Relaxed structures from a DFT study of an interstitial N2 molecule in amorphous InGaZnO4 of low density (5.24 g/cm³)

They can include metastable forms and reference structures, such as a clean host or a free molecule. Learned potentials proposed many of the starting structures, and made any amorphous part.

A periodic cell (Ga24In24N2O96Zn24), relaxed in r2SCAN:
170
Lattice="13.4899 0 0 0 13.4899 0 0 0 13.4899" pbc="T T T"
Ga 0.125 4.156 0.024
O 11.632 8.288 0.026
In 4.905 2.829 0.058
O 10.102 11.229 0.291
O 5.604 0.763 0.456
Zn 8.222 12.16 0.518
O 9.399 2.687 0.584
O 7.195 10.527 0.616
In 7.577 1.7 0.804
O 2.993 2.162 0.772
Ga 7.622 7.391 0.849
O 7.92 5.583 0.95
O 0.57 9.144 1.309
In 3.821 0.198 1.489
O 8.787 0.164 1.53
O 2.601 6.601 1.466
O 10.777 4.844 1.558
Zn 0.75 6.128 1.615
O 6.229 3.106 1.705
Ga 12.413 8.442 1.703
Zn 10.745 0.445 1.782
O 0.653 4.096 1.771
O 3.271 10.443 1.752
Zn 2.393 8.669 1.882
Ga 10.415 10.978 2.149
Ga 10.05 3.267 2.213
Ga 7.337 10.051 2.343
O 7.616 8.159 2.517
O 12.797 6.888 2.626
O 11.336 2.077 2.681
In 1.848 2.692 2.681
In 7.027 4.712 2.735
O 5.543 6.267 2.672
O 11.174 9.377 2.659
O 11.352 12.366 2.832
O 2.462 0.715 2.972
Ga 11.387 5.768 3.009
O 8.883 10.573 3.093
In 3.557 5.835 3.22
O 5.743 9.872 3.207
O 8.63 3.402 3.301
Ga 4.167 10.878 3.295
O 4.574 12.694 3.263
O 3.617 8.012 3.434
Ga 5.591 7.989 3.392
O 3.367 3.795 3.55
Zn 9.565 8.621 3.606
O 10.302 6.837 4.111
O 0.511 2.225 4.225
Ga 12.22 2.692 4.197
O 11.911 4.527 4.297
Ga 3.582 0.367 4.392
Zn 11.944 11.855 4.532
O 7.351 5.319 4.728
O 3.313 10.469 4.843
Zn 8.64 3.718 5.148
O 4.407 1.754 5.244
O 3.781 5.609 5.344
O 5.682 7.972 5.269
Zn 3.397 8.598 5.291
N 7.727 12.436 5.328
N 8.628 13.054 5.32
Ga 3.876 3.563 5.436
O 11.784 1.477 5.521
Zn 8.796 6.505 5.463
O 8.717 8.781 5.486
O 0.095 12.235 5.497
In 0.38 0.783 5.746
O 11.397 10.629 5.911
Zn 2.08 11.526 5.86
O 2.711 13.355 5.946
In 11.672 5.975 6.002
In 5.733 5.905 6.09
O 9.851 4.963 6.17
Ga 7.063 8.611 6.348
O 5.496 3.882 6.466
Ga 10.226 9.366 6.526
O 2.409 3.67 6.586
Zn 2.036 5.677 6.636
O 8.739 2.597 6.694
O 2.53 7.694 6.668
Zn 10.395 1.417 6.808
O 0.036 5.821 6.767
Zn 4.253 0.82 7.006
O 7.444 6.854 6.999
O 10.971 7.758 6.992
Zn 13.052 10.971 7.049
O 1.425 10.462 7.292
O 6.133 0.733 7.562
O 0.563 1.485 7.624
In 6.8 2.752 7.607
O 6.427 9.576 7.726
Ga 9.762 4.12 7.835
Ga 1.763 8.795 7.898
Ga 1.963 2.632 8.023
O 10.217 0.06 8.122
O 9.565 10.111 8.086
Zn 10.539 11.763 8.337
O 10.974 2.764 8.4
O 5.166 6.659 8.54
O 3.446 1.664 8.555
O 8.048 4.337 8.617
O 10.799 5.516 8.629
Zn 13.389 6.395 8.574
O 2.093 5.736 8.705
O 0.216 8.305 8.733
O 12.304 11.168 8.8
Zn 10.469 7.436 8.859
Zn 5.071 8.851 8.927
Zn 12.875 2.248 8.971
Ga 6.841 0.08 9.113
In 7.18 6.261 9.061
Ga 3.52 6.648 9.323
O 3.14 8.569 9.325
In 7.921 9.715 9.298
O 5.844 3.119 9.535
O 1.068 3.164 9.539
O 7.611 11.952 9.464
O 8.669 7.628 9.589
O 8.085 1.36 9.7
In 10.194 1.233 9.872
Ga 4.566 1.899 9.982
In 12.705 9.653 10.062
Zn 11.185 4.61 10.249
O 5.372 0.236 10.283
O 12.998 5.623 10.362
O 6.318 8.799 10.376
O 12.176 1.307 10.536
In 7.72 3.271 10.582
In 1.465 4.882 10.59
O 11.123 8.327 10.625
O 9.857 3.239 11.008
O 7.525 5.497 11.062
O 3.006 6.385 11.142
Ga 8.463 12.15 11.076
O 10.15 12.838 11.101
Zn 2.212 8.358 11.16
O 8.607 10.302 11.35
Zn 8.994 6.861 11.382
O 0.353 8.549 11.498
O 3.878 2.164 11.674
O 10.565 5.809 11.856
In 12.375 7.014 11.932
O 12.084 10.729 12.002
O 5.199 10.909 12.14
In 5.432 12.982 12.211
Ga 12.556 1.439 12.289
In 6.677 9.407 12.32
O 1.576 10.965 12.253
O 0.896 0.99 12.427
O 1.553 3.838 12.385
In 10.259 9.419 12.419
Zn 1.501 12.755 12.409
O 7.532 13.006 12.379
Ga 2.271 2.187 12.521
O 6.881 3.031 12.533
Ga 11.182 12.248 12.518
O 12.234 3.142 12.909
In 6.63 5.168 12.864
O 8.587 8.098 12.906
O 3.117 8.602 12.871
In 10.315 4.106 12.963
Zn 0.198 9.825 13.016
O 3.399 12.827 13.146
O 4.65 4.872 13.215
In 3.852 6.735 13.194
In 3.448 10.626 13.181
O 13.488 5.951 13.3
O 5.995 7.499 13.329
O 11.782 0.204 13.436

A periodic cell (Ga24In24N2O96Zn24), relaxed in HSE06:
170
Lattice="13.4899 0 0 0 13.4899 0 0 0 13.4899" pbc="T T T"
In 4.91 2.844 0.041
Ga 0.12 4.142 0.012
O 11.627 8.288 0.023
O 10.111 11.229 0.305
O 5.607 0.779 0.444
Zn 8.232 12.172 0.517
O 9.374 2.713 0.575
O 7.228 10.523 0.629
In 7.569 1.715 0.818
O 3.008 2.179 0.762
Ga 7.614 7.401 0.832
O 7.896 5.595 0.934
O 0.559 9.148 1.311
In 3.837 0.225 1.485
O 8.783 0.187 1.526
O 2.608 6.593 1.469
O 10.766 4.84 1.566
Zn 0.756 6.107 1.595
O 6.223 3.112 1.696
O 0.665 4.075 1.749
Ga 12.413 8.433 1.698
Zn 10.752 0.427 1.799
O 3.264 10.439 1.762
Zn 2.383 8.671 1.885
Ga 10.04 3.262 2.202
Ga 10.415 10.964 2.156
Ga 7.346 10.043 2.35
O 7.616 8.157 2.503
O 12.804 6.877 2.607
O 11.318 2.076 2.685
In 1.847 2.696 2.689
In 7.042 4.712 2.705
O 5.55 6.257 2.694
O 11.174 9.364 2.654
O 11.354 12.343 2.844
O 2.496 0.744 2.967
Ga 11.402 5.759 3.006
O 8.888 10.561 3.103
In 3.567 5.834 3.213
O 5.739 9.869 3.186
O 4.572 12.699 3.244
O 8.62 3.384 3.285
Ga 4.17 10.884 3.291
O 3.621 7.999 3.43
Ga 5.587 7.993 3.383
O 3.335 3.812 3.562
Zn 9.574 8.608 3.612
O 10.338 6.829 4.121
O 0.496 2.194 4.209
Ga 12.214 2.689 4.189
O 11.925 4.523 4.295
Ga 3.605 0.376 4.388
Zn 11.968 11.817 4.535
O 7.395 5.324 4.683
O 3.316 10.461 4.83
Zn 8.65 3.709 5.132
O 5.71 7.966 5.249
N 7.523 12.558 5.178
N 8.461 13.103 5.246
O 4.406 1.767 5.25
O 3.812 5.612 5.329
Zn 3.381 8.591 5.278
Ga 3.879 3.572 5.439
O 11.771 1.491 5.522
Zn 8.823 6.502 5.474
O 8.728 8.751 5.503
O 0.103 12.244 5.506
In 0.335 0.783 5.742
O 11.42 10.595 5.918
Zn 2.111 11.526 5.878
O 2.771 13.331 5.941
In 5.78 5.881 5.982
In 11.675 5.97 5.993
O 9.868 4.948 6.169
O 5.523 3.89 6.443
Ga 7.066 8.587 6.357
Ga 10.234 9.352 6.538
O 2.428 3.692 6.599
O 8.722 2.597 6.686
Zn 2.037 5.691 6.657
O 2.518 7.703 6.669
Zn 10.377 1.416 6.815
O 0.023 5.827 6.77
Zn 4.26 0.796 7.01
O 7.412 6.817 6.99
O 10.962 7.737 6.997
Zn 13.075 10.958 7.063
O 1.449 10.464 7.303
O 6.14 0.739 7.582
O 0.58 1.483 7.601
In 6.792 2.752 7.599
O 6.442 9.555 7.727
Ga 9.757 4.108 7.834
Ga 1.778 8.8 7.917
Ga 1.971 2.633 8.014
O 10.236 0.057 8.131
O 9.563 10.108 8.084
Zn 10.55 11.756 8.337
O 10.967 2.757 8.398
O 3.449 1.668 8.552
O 8.043 4.315 8.616
O 10.758 5.506 8.643
Zn 13.398 6.42 8.573
O 2.1 5.755 8.728
O 5.179 6.699 8.679
O 0.216 8.326 8.732
O 12.308 11.149 8.809
Zn 10.434 7.422 8.86
Zn 12.884 2.224 8.96
In 7.182 6.225 9.047
Zn 5.088 8.838 8.959
Ga 6.846 0.086 9.132
O 3.13 8.574 9.347
In 7.923 9.732 9.3
Ga 3.514 6.659 9.381
O 5.859 3.091 9.53
O 1.059 3.184 9.506
O 7.625 11.962 9.467
O 8.63 7.624 9.58
O 8.098 1.345 9.735
In 10.201 1.232 9.872
Ga 4.567 1.891 9.98
In 12.685 9.637 10.067
O 5.37 0.23 10.297
Zn 11.171 4.622 10.256
O 12.992 5.637 10.36
O 6.326 8.917 10.404
O 12.174 1.315 10.537
In 7.723 3.256 10.585
In 1.443 4.881 10.579
O 11.111 8.318 10.63
O 9.853 3.239 11.011
O 7.527 5.485 11.054
Ga 8.475 12.154 11.078
O 10.15 12.857 11.124
O 2.969 6.382 11.177
Zn 2.199 8.373 11.187
Zn 8.986 6.862 11.377
O 8.639 10.313 11.351
O 0.332 8.55 11.499
O 3.876 2.182 11.665
O 10.56 5.803 11.87
In 12.365 7.012 11.938
O 12.07 10.725 12.002
O 5.197 10.924 12.212
In 5.433 12.981 12.22
Ga 12.567 1.426 12.287
In 6.687 9.439 12.341
O 1.587 10.963 12.269
O 0.909 0.992 12.41
O 1.529 3.825 12.357
In 10.26 9.419 12.424
Zn 1.532 12.76 12.408
O 7.523 12.984 12.376
Ga 2.277 2.193 12.521
O 6.876 3.042 12.528
Ga 11.18 12.244 12.526
In 6.633 5.171 12.843
O 12.229 3.122 12.917
O 8.589 8.103 12.9
O 3.124 8.604 12.886
In 10.325 4.093 12.956
Zn 0.192 9.833 13.014
O 4.665 4.888 13.21
In 3.853 6.74 13.197
In 3.44 10.626 13.205
O 3.407 12.833 13.167
O 13.465 5.931 13.294
O 5.994 7.517 13.321
O 11.806 0.189 13.436
